Relaxed structures: Im-3m Na(110) on P6/mmm LaCu2(10-11)

11 cells of Na(110) on 6 of LaCu2(10-11), with [1-15] along [10-1-2]; the film is strained by +4.3% and −3.3% in the plane and +0.7% along its normal. The learned potential PET-MAD placed the film on the substrate, for up to three pairs of terminations. DFT then relaxed up to 6 Å on each side of the interface, with the rest of the substrate held and the rest of the film rigid, and the same atoms of each slab alone.

The interface (Cu60La30Na44), relaxed in r2SCAN+rVV10:
134
Lattice="0 10.6897 0 -12.85 0 0 0 0 35.84" pbc="T T F"
Cu -10.716 2.304 6.714
Cu -6.432 2.304 6.714
Cu -2.149 2.304 6.714
Cu -8.574 7.649 6.714
Cu -4.29 7.649 6.714
Cu -0.007 7.649 6.714
La -8.572 0.132 6.836
La -4.289 0.132 6.836
La -0.005 0.132 6.836
La -10.714 5.477 6.836
La -6.43 5.477 6.836
La -2.147 5.477 6.836
Cu -8.574 3.255 7.333
Cu -4.291 3.255 7.333
Cu -0.007 3.255 7.333
Cu -10.716 8.599 7.333
Cu -6.432 8.599 7.333
Cu -2.149 8.599 7.333
Cu -12.848 5.208 8.919
Cu -8.565 5.208 8.919
Cu -4.282 5.208 8.919
Cu -10.707 10.553 8.919
Cu -6.423 10.553 8.919
Cu -2.14 10.553 8.919
La -10.709 2.937 9.552
La -6.425 2.937 9.552
La -2.142 2.937 9.552
La -8.567 8.282 9.552
La -4.284 8.282 9.552
La 0 8.282 9.552
Cu -12.849 0.725 9.852
Cu -8.565 0.725 9.852
Cu -4.282 0.725 9.852
Cu -10.707 6.07 9.852
Cu -6.423 6.07 9.852
Cu -2.14 6.07 9.852
Cu -8.567 2.439 11.675
Cu -4.283 2.439 11.675
Cu 0 2.439 11.675
Cu -10.708 7.784 11.675
Cu -6.425 7.784 11.675
Cu -2.142 7.784 11.675
La -10.708 0.196 12.12
La -6.425 0.196 12.12
La -2.142 0.196 12.12
La -8.567 5.541 12.12
La -4.283 5.541 12.12
La 0 5.541 12.12
Cu -10.708 3.297 12.565
Cu -6.425 3.297 12.565
Cu -2.142 3.297 12.565
Cu -8.567 8.642 12.565
Cu -4.283 8.642 12.565
Cu 0 8.642 12.565
Cu -10.725 5.104 14.299
Cu -6.431 5.095 14.302
Cu -2.146 5.101 14.306
Cu -8.569 10.442 14.318
Cu -4.268 10.439 14.321
Cu -0.001 10.452 14.326
La -8.596 2.858 14.77
La -4.274 2.854 14.77
La -0.005 2.858 14.832
La -10.709 8.23 14.785
La -6.408 8.211 14.794
La -2.142 8.211 14.803
Cu -6.412 0.609 15.219
Cu -8.588 5.97 15.205
Cu -0.01 5.978 15.215
Cu -10.708 0.624 15.28
Cu -2.139 0.627 15.273
Cu -4.29 5.95 15.253
Cu -6.442 2.28 17.041
Cu -8.552 7.644 17.048
Cu -12.816 7.633 17.086
Cu -4.284 7.594 17.146
Cu -10.753 2.264 17.197
Cu -2.146 2.268 17.193
La -8.514 0.037 17.335
La -2.142 5.346 17.325
La -10.76 5.395 17.315
La -6.49 5.364 17.292
La -4.275 0.01 17.361
La -0.005 0.002 17.367
Cu -4.337 3.198 17.743
Cu -8.584 3.151 17.763
Cu -10.654 8.533 17.846
Cu -6.42 8.431 17.913
Cu -2.123 8.399 17.877
Cu -0.018 3.127 18.016
Na -6.621 2.802 20.002
Na -8.601 7.287 19.999
Na -12.475 7.987 20.04
Na -4.442 6.675 20.088
Na -3.179 2.555 20.197
Na -10.161 3.365 20.187
Na -2.576 9.47 20.544
Na -6.271 9.929 20.533
Na -10.099 10.505 20.513
Na -0.17 1.522 20.623
Na -0.58 4.912 20.561
Na -7.741 5.149 22.997
Na -11.187 6.14 23.148
Na -4.28 4.274 23.167
Na -6.757 1.361 23.343
Na -1.935 7.088 23.271
Na -12.562 9.964 23.332
Na -3.266 0.477 23.37
Na -10.236 2.21 23.437
Na -5.417 8.084 23.395
Na -8.92 9.028 23.411
Na -0.833 3.248 23.562
Na -9.606 0.321 26.312
Na -0.26 1.293 26.312
Na -3.765 2.265 26.312
Na -7.269 3.237 26.312
Na -10.774 4.208 26.312
Na -1.428 5.18 26.312
Na -4.933 6.152 26.312
Na -8.437 7.124 26.312
Na -11.942 8.095 26.312
Na -2.596 9.067 26.312
Na -6.101 10.039 26.312
Na -3.18 0.325 29.289
Na -6.685 1.297 29.289
Na -10.189 2.269 29.289
Na -0.844 3.241 29.289
Na -4.348 4.212 29.289
Na -7.853 5.184 29.289
Na -11.358 6.156 29.289
Na -2.012 7.128 29.289
Na -5.517 8.1 29.289
Na -9.021 9.071 29.289
Na -12.526 10.043 29.289

The strained slab of Im-3m Na(110) alone (Na44), relaxed in r2SCAN+rVV10:
44
Lattice="0 10.6897 0 -12.85 0 0 0 0 22.4" pbc="T T F"
Na -9.436 0.369 6.755
Na -0.069 1.385 6.764
Na -3.588 2.302 6.751
Na -7.079 3.278 6.758
Na -10.588 4.266 6.757
Na -1.237 5.204 6.774
Na -4.728 6.202 6.771
Na -8.227 7.165 6.758
Na -11.743 8.13 6.759
Na -2.398 9.12 6.758
Na -5.917 10.067 6.758
Na -3.049 0.363 9.697
Na -6.554 1.323 9.698
Na -10.06 2.309 9.694
Na -0.705 3.282 9.717
Na -4.218 4.238 9.701
Na -7.717 5.219 9.701
Na -11.227 6.192 9.704
Na -1.877 7.171 9.711
Na -5.382 8.133 9.704
Na -8.896 9.108 9.696
Na -12.397 10.08 9.696
Na -9.609 0.349 12.673
Na -0.263 1.321 12.673
Na -3.768 2.293 12.673
Na -7.273 3.265 12.673
Na -10.777 4.237 12.673
Na -1.432 5.208 12.673
Na -4.936 6.18 12.673
Na -8.441 7.152 12.673
Na -11.945 8.124 12.673
Na -2.6 9.096 12.673
Na -6.104 10.067 12.673
Na -3.184 0.353 15.649
Na -6.688 1.325 15.649
Na -10.193 2.297 15.649
Na -0.847 3.269 15.649
Na -4.352 4.241 15.649
Na -7.856 5.213 15.649
Na -11.361 6.184 15.649
Na -2.015 7.156 15.649
Na -5.52 8.128 15.649
Na -9.024 9.1 15.649
Na -12.529 10.071 15.649
